Relaxed structures: P21/m HfTe3(10-1) on Fd-3m La2Zr2O7(110)

2 cells of HfTe3(10-1) on 1 of La2Zr2O7(110), with [010] along [1-10]; the film is strained by −2.2% and −3.0% in the plane and +1.4% along its normal. The learned potential PET-MAD placed the film on the substrate, for up to three pairs of terminations. DFT then relaxed up to 6 Å on each side of the interface, with the rest of the substrate held and the rest of the film rigid, and the same atoms of each slab alone.

The interface (12 Hf, 20 La, 70 O, 36 Te and 20 Zr atoms), relaxed in r2SCAN+rVV10:
158
Lattice="7.6252 0 0 0 10.7837 0 0 0 53.76" pbc="T T F"
O 1.7 8.136 7.437
O 5.925 8.134 7.443
La 3.809 9.623 7.666
Zr 0 9.255 7.763
O 1.493 0.008 7.99
O 6.132 0.007 7.989
O 3.814 0.68 9.311
La 1.927 6.744 9.443
La 5.697 6.744 9.438
O 0 2.134 9.531
O 3.813 5.228 9.521
O 3.81 8.34 9.476
Zr 1.81 1.202 9.606
Zr 5.815 1.199 9.605
O 0 5.549 9.589
O 0.003 8.571 9.596
O 2.254 2.711 10.982
O 5.368 2.712 10.978
O 1.597 10.747 11.129
O 6.027 10.748 11.13
Zr 3.811 4.118 11.289
La 7.624 4.053 11.283
La 3.812 9.314 11.518
Zr 0 9.361 11.509
O 2.242 5.39 11.793
O 5.381 5.387 11.798
O 1.597 8.108 11.771
O 6.028 8.105 11.766
O 3.813 0 13.328
La 1.906 1.348 13.328
La 5.719 1.348 13.328
O 0 2.696 13.328
O 3.813 3.158 13.328
O 0 5.854 13.328
Zr 1.906 6.74 13.328
Zr 5.719 6.74 13.328
O 3.813 7.626 13.328
O 0 10.322 13.328
O 2.233 5.392 14.908
O 5.392 5.392 14.908
O 1.579 8.088 14.908
O 6.046 8.088 14.908
La 0 4.044 15.234
Zr 3.813 4.044 15.234
Zr 0 9.436 15.234
La 3.813 9.436 15.234
O 1.579 0 15.561
O 6.046 0 15.561
O 2.233 2.696 15.561
O 5.392 2.696 15.561
O 3.813 0.462 17.141
Zr 1.906 1.348 17.141
Zr 5.719 1.348 17.141
O 0 2.234 17.141
O 3.813 4.93 17.141
O 0 5.392 17.141
La 1.906 6.74 17.141
La 5.719 6.74 17.141
O 3.813 8.088 17.141
O 0 8.55 17.141
O 1.579 0 18.72
O 6.046 0 18.72
O 2.233 2.696 18.72
O 5.392 2.696 18.72
La 0 4.044 19.047
Zr 3.813 4.044 19.047
Zr 0 9.436 19.047
La 3.813 9.436 19.047
O 2.233 5.392 19.374
O 5.392 5.392 19.374
O 1.579 8.088 19.374
O 6.046 8.088 19.374
O 3.813 0 20.953
La 1.906 1.348 20.953
La 5.719 1.348 20.953
O 0 2.696 20.953
O 3.813 3.158 20.953
O 0 5.854 20.953
Zr 1.906 6.74 20.953
Zr 5.719 6.74 20.953
O 3.813 7.626 20.953
O 0 10.322 20.953
O 2.246 5.388 22.46
O 5.383 5.386 22.457
O 1.574 8.111 22.535
O 6.051 8.111 22.536
La 3.812 9.29 22.761
La 0 4.104 22.921
Zr 3.814 4.114 22.918
Zr 0 9.381 22.857
O 2.221 2.729 23.225
O 5.403 2.728 23.224
O 1.637 10.771 23.207
O 5.987 10.771 23.207
O 0.005 5.641 24.547
Zr 1.819 1.318 24.67
Zr 5.802 1.318 24.67
O 3.82 5.239 24.653
O 7.623 2.208 24.789
O 3.811 8.371 24.833
O 7.623 8.619 24.817
La 1.946 6.759 24.876
La 5.689 6.763 24.873
O 3.81 1.037 25.153
O 6.119 0 26.245
O 1.498 10.783 26.243
Zr 7.62 9.479 26.659
La 3.807 9.82 26.671
O 1.781 8.143 26.976
O 5.826 8.145 26.973
Te 0.028 5.099 27.447
Te 3.837 5.141 27.351
Hf 1.853 7.198 28.741
Hf 5.695 7.196 28.733
Te 7.612 9.211 29.645
Te 3.803 9.106 29.789
Te 3.747 5.391 30.096
Te 7.554 5.471 30.18
Te 1.99 6.926 32.833
Te 5.806 6.924 32.835
Te 1.985 0.054 32.931
Te 5.806 0.053 32.93
Te 0.084 3.716 33.118
Te 3.897 3.725 33.12
Hf 0.084 8.837 33.824
Hf 3.894 8.842 33.807
Hf 1.99 4.818 35.067
Hf 5.803 4.818 35.067
Te 0.083 2.708 35.697
Te 3.895 2.708 35.697
Te 1.992 9.98 35.674
Te 5.804 9.98 35.674
Te 0.084 6.822 35.967
Te 3.896 6.822 35.967
Te 1.991 4.66 38.26
Te 5.804 4.66 38.26
Te 0.088 1.498 38.544
Te 3.9 1.498 38.544
Te 1.99 8.78 38.532
Te 5.802 8.78 38.532
Hf 0.085 6.665 39.159
Hf 3.898 6.665 39.159
Hf 1.991 2.531 40.493
Hf 5.804 2.531 40.493
Te 0.085 0.467 41.172
Te 3.897 0.467 41.172
Te 1.991 7.656 41.172
Te 5.804 7.656 41.172
Te 0.085 4.562 41.32
Te 3.898 4.562 41.32
Te 1.996 2.291 43.581
Te 5.809 2.291 43.581
Te 1.999 6.548 44.064
Te 5.811 6.548 44.064
Hf 0.089 4.352 44.265
Hf 3.902 4.352 44.265
Te 1.992 4.875 46.408
Te 5.805 4.875 46.408

The strained slab of P21/m HfTe3(10-1) alone (12 Hf and 36 Te atoms), relaxed in r2SCAN+rVV10:
48
Lattice="7.6252 0 0 0 10.7837 0 0 0 32" pbc="T T F"
Te 0.075 6.723 6.668
Te 3.887 6.723 6.668
Hf 1.981 7.301 8.829
Hf 5.793 7.301 8.829
Te 0.074 5.077 8.909
Te 3.887 5.077 8.909
Te 0.075 9.349 9.455
Te 3.887 9.349 9.455
Te 1.98 7.049 11.765
Te 5.793 7.049 11.765
Te 1.98 0.334 11.936
Te 5.792 0.334 11.936
Te 0.073 3.93 12.005
Te 3.886 3.93 12.005
Hf 0.074 9.058 12.615
Hf 3.886 9.058 12.615
Hf 1.979 4.958 13.958
Hf 5.792 4.958 13.958
Te 0.072 2.848 14.588
Te 3.884 2.848 14.588
Te 1.981 10.121 14.565
Te 5.793 10.121 14.565
Te 0.073 6.962 14.858
Te 3.885 6.962 14.858
Te 1.98 4.8 17.151
Te 5.792 4.8 17.151
Te 0.076 1.639 17.435
Te 3.889 1.639 17.435
Te 1.979 8.921 17.422
Te 5.791 8.921 17.422
Hf 0.074 6.806 18.049
Hf 3.887 6.806 18.049
Hf 1.98 2.671 19.384
Hf 5.793 2.671 19.384
Te 0.074 0.607 20.063
Te 3.886 0.607 20.063
Te 1.98 7.796 20.063
Te 5.793 7.796 20.063
Te 0.074 4.702 20.21
Te 3.887 4.702 20.21
Te 1.985 2.432 22.472
Te 5.797 2.432 22.472
Te 1.988 6.688 22.955
Te 5.8 6.688 22.955
Hf 0.078 4.492 23.156
Hf 3.891 4.492 23.156
Te 1.981 5.015 25.299
Te 5.794 5.015 25.299

The interface (12 Hf, 20 La, 70 O, 36 Te and 20 Zr atoms), relaxed in r2SCAN+rVV10:
158
Lattice="7.6252 0 0 0 10.7837 0 0 0 50.4" pbc="T T F"
O 1.7 8.136 7.525
O 5.925 8.134 7.53
La 3.809 9.623 7.753
Zr 0 9.255 7.85
O 1.493 0.008 8.077
O 6.132 0.007 8.076
O 3.814 0.68 9.398
La 1.927 6.744 9.53
La 5.697 6.744 9.525
O 0 2.134 9.619
O 3.813 5.228 9.608
O 3.81 8.34 9.564
Zr 1.81 1.202 9.694
Zr 5.815 1.199 9.693
O 0 5.549 9.677
O 0.003 8.571 9.683
O 2.254 2.711 11.07
O 5.368 2.712 11.066
O 1.597 10.747 11.216
O 6.027 10.748 11.217
Zr 3.811 4.118 11.376
La 7.624 4.053 11.371
La 3.812 9.314 11.606
Zr 0 9.361 11.597
O 2.242 5.39 11.88
O 5.381 5.387 11.885
O 1.597 8.108 11.858
O 6.028 8.105 11.854
O 3.813 0 13.416
La 1.906 1.348 13.416
La 5.719 1.348 13.416
O 0 2.696 13.416
O 3.813 3.158 13.416
O 0 5.854 13.416
Zr 1.906 6.74 13.416
Zr 5.719 6.74 13.416
O 3.813 7.626 13.416
O 0 10.322 13.416
O 2.233 5.392 14.995
O 5.392 5.392 14.995
O 1.579 8.088 14.995
O 6.046 8.088 14.995
La 0 4.044 15.322
Zr 3.813 4.044 15.322
Zr 0 9.436 15.322
La 3.813 9.436 15.322
O 1.579 0 15.649
O 6.046 0 15.649
O 2.233 2.696 15.649
O 5.392 2.696 15.649
O 3.813 0.462 17.228
Zr 1.906 1.348 17.228
Zr 5.719 1.348 17.228
O 0 2.234 17.228
O 3.813 4.93 17.228
O 0 5.392 17.228
La 1.906 6.74 17.228
La 5.719 6.74 17.228
O 3.813 8.088 17.228
O 0 8.55 17.228
O 1.579 0 18.808
O 6.046 0 18.808
O 2.233 2.696 18.808
O 5.392 2.696 18.808
La 0 4.044 19.134
Zr 3.813 4.044 19.134
Zr 0 9.436 19.134
La 3.813 9.436 19.134
O 2.233 5.392 19.461
O 5.392 5.392 19.461
O 1.579 8.088 19.461
O 6.046 8.088 19.461
O 3.813 0 21.041
La 1.906 1.348 21.041
La 5.719 1.348 21.041
O 0 2.696 21.041
O 3.813 3.158 21.041
O 0 5.854 21.041
Zr 1.906 6.74 21.041
Zr 5.719 6.74 21.041
O 3.813 7.626 21.041
O 0 10.322 21.041
O 2.231 5.391 22.596
O 5.393 5.39 22.591
O 1.589 8.104 22.614
O 6.033 8.101 22.623
La 3.805 9.341 22.912
Zr 0 9.359 22.874
La 0.001 4.069 23.047
Zr 3.811 4.115 23.04
O 1.567 10.779 23.233
O 6.057 10.78 23.232
O 2.246 2.721 23.35
O 5.379 2.721 23.346
Zr 1.837 1.252 24.732
Zr 5.785 1.255 24.727
O 3.812 0.512 24.825
O -0.001 2.121 24.844
O 3.815 5.161 24.831
O 7.623 5.517 24.774
O 0.002 8.55 24.832
La 5.673 6.658 24.945
O 3.804 8.239 24.917
La 1.957 6.641 24.965
O 1.505 10.715 26.271
O 6.118 10.723 26.274
Zr 7.617 9.342 26.602
La 3.815 9.744 26.678
O 1.675 8.026 27.022
O 5.935 8.038 27
Te 3.8 2.248 27.875
Te 7.613 1.558 28.813
Te 7.613 5.466 28.824
Te 3.801 5.617 28.87
Te 1.864 8.687 29.12
Te 5.744 8.691 29.126
Hf 1.957 3.539 29.744
Hf 5.644 3.54 29.743
Hf 3.799 7.557 31.137
Hf 7.615 7.564 31.103
Te 7.614 2.283 31.491
Te 3.801 2.399 31.631
Te 1.898 9.631 31.824
Te 5.699 9.63 31.819
Te 1.883 5.588 32.046
Te 5.718 5.589 32.045
Te 3.799 7.646 34.304
Te 7.611 7.646 34.304
Te 1.895 0.024 34.588
Te 5.708 0.024 34.588
Te 3.798 3.526 34.575
Te 7.61 3.526 34.575
Hf 1.893 5.641 35.202
Hf 5.706 5.641 35.202
Hf 3.798 9.835 36.574
Hf 7.611 9.835 36.574
Te 1.891 1.162 37.204
Te 5.703 1.162 37.204
Te 3.8 4.673 37.181
Te 7.612 4.673 37.181
Te 1.892 7.832 37.474
Te 5.704 7.832 37.474
Te 3.801 9.935 39.626
Te 7.614 9.935 39.626
Te 1.901 2.435 40.006
Te 5.714 2.435 40.006
Te 3.801 5.811 40.069
Te 7.614 5.811 40.069
Hf 1.895 7.959 40.598
Hf 5.708 7.959 40.598
Hf 3.805 1.149 41.789
Hf 7.617 1.149 41.789
Te 3.802 7.029 42.588
Te 7.614 7.029 42.588
Te 1.898 3.092 42.83
Te 5.711 3.092 42.83
Te 1.898 10.052 42.865
Te 5.711 10.052 42.865

The strained slab of P21/m HfTe3(10-1) alone (12 Hf and 36 Te atoms), relaxed in r2SCAN+rVV10:
48
Lattice="7.6252 0 0 0 10.7837 0 0 0 28" pbc="T T F"
Te 3.777 5.439 6.919
Te 7.589 5.439 6.92
Te 3.777 1.604 7.035
Te 7.59 1.604 7.035
Te 1.871 8.463 7.249
Te 5.684 8.463 7.249
Hf 1.871 3.609 8.028
Hf 5.683 3.609 8.028
Hf 3.777 7.526 9.244
Hf 7.59 7.526 9.244
Te 3.777 2.24 9.754
Te 7.59 2.241 9.754
Te 1.871 9.654 9.763
Te 5.684 9.654 9.763
Te 1.871 5.573 10.216
Te 5.684 5.573 10.216
Te 3.776 7.716 12.409
Te 7.588 7.716 12.409
Te 1.872 0.094 12.694
Te 5.685 0.094 12.694
Te 3.775 3.596 12.681
Te 7.587 3.596 12.681
Hf 1.87 5.711 13.308
Hf 5.683 5.711 13.308
Hf 3.775 9.905 14.68
Hf 7.588 9.905 14.68
Te 1.868 1.232 15.31
Te 5.68 1.232 15.31
Te 3.777 4.743 15.287
Te 7.589 4.743 15.287
Te 1.869 7.902 15.58
Te 5.681 7.902 15.58
Te 3.778 10.005 17.732
Te 7.591 10.005 17.732
Te 1.878 2.505 18.112
Te 5.691 2.505 18.112
Te 3.778 5.881 18.175
Te 7.591 5.881 18.175
Hf 1.872 8.028 18.703
Hf 5.685 8.028 18.703
Hf 3.782 1.218 19.894
Hf 7.594 1.218 19.894
Te 3.779 7.099 20.694
Te 7.591 7.099 20.694
Te 1.875 3.161 20.936
Te 5.688 3.161 20.936
Te 1.875 10.121 20.971
Te 5.688 10.121 20.971
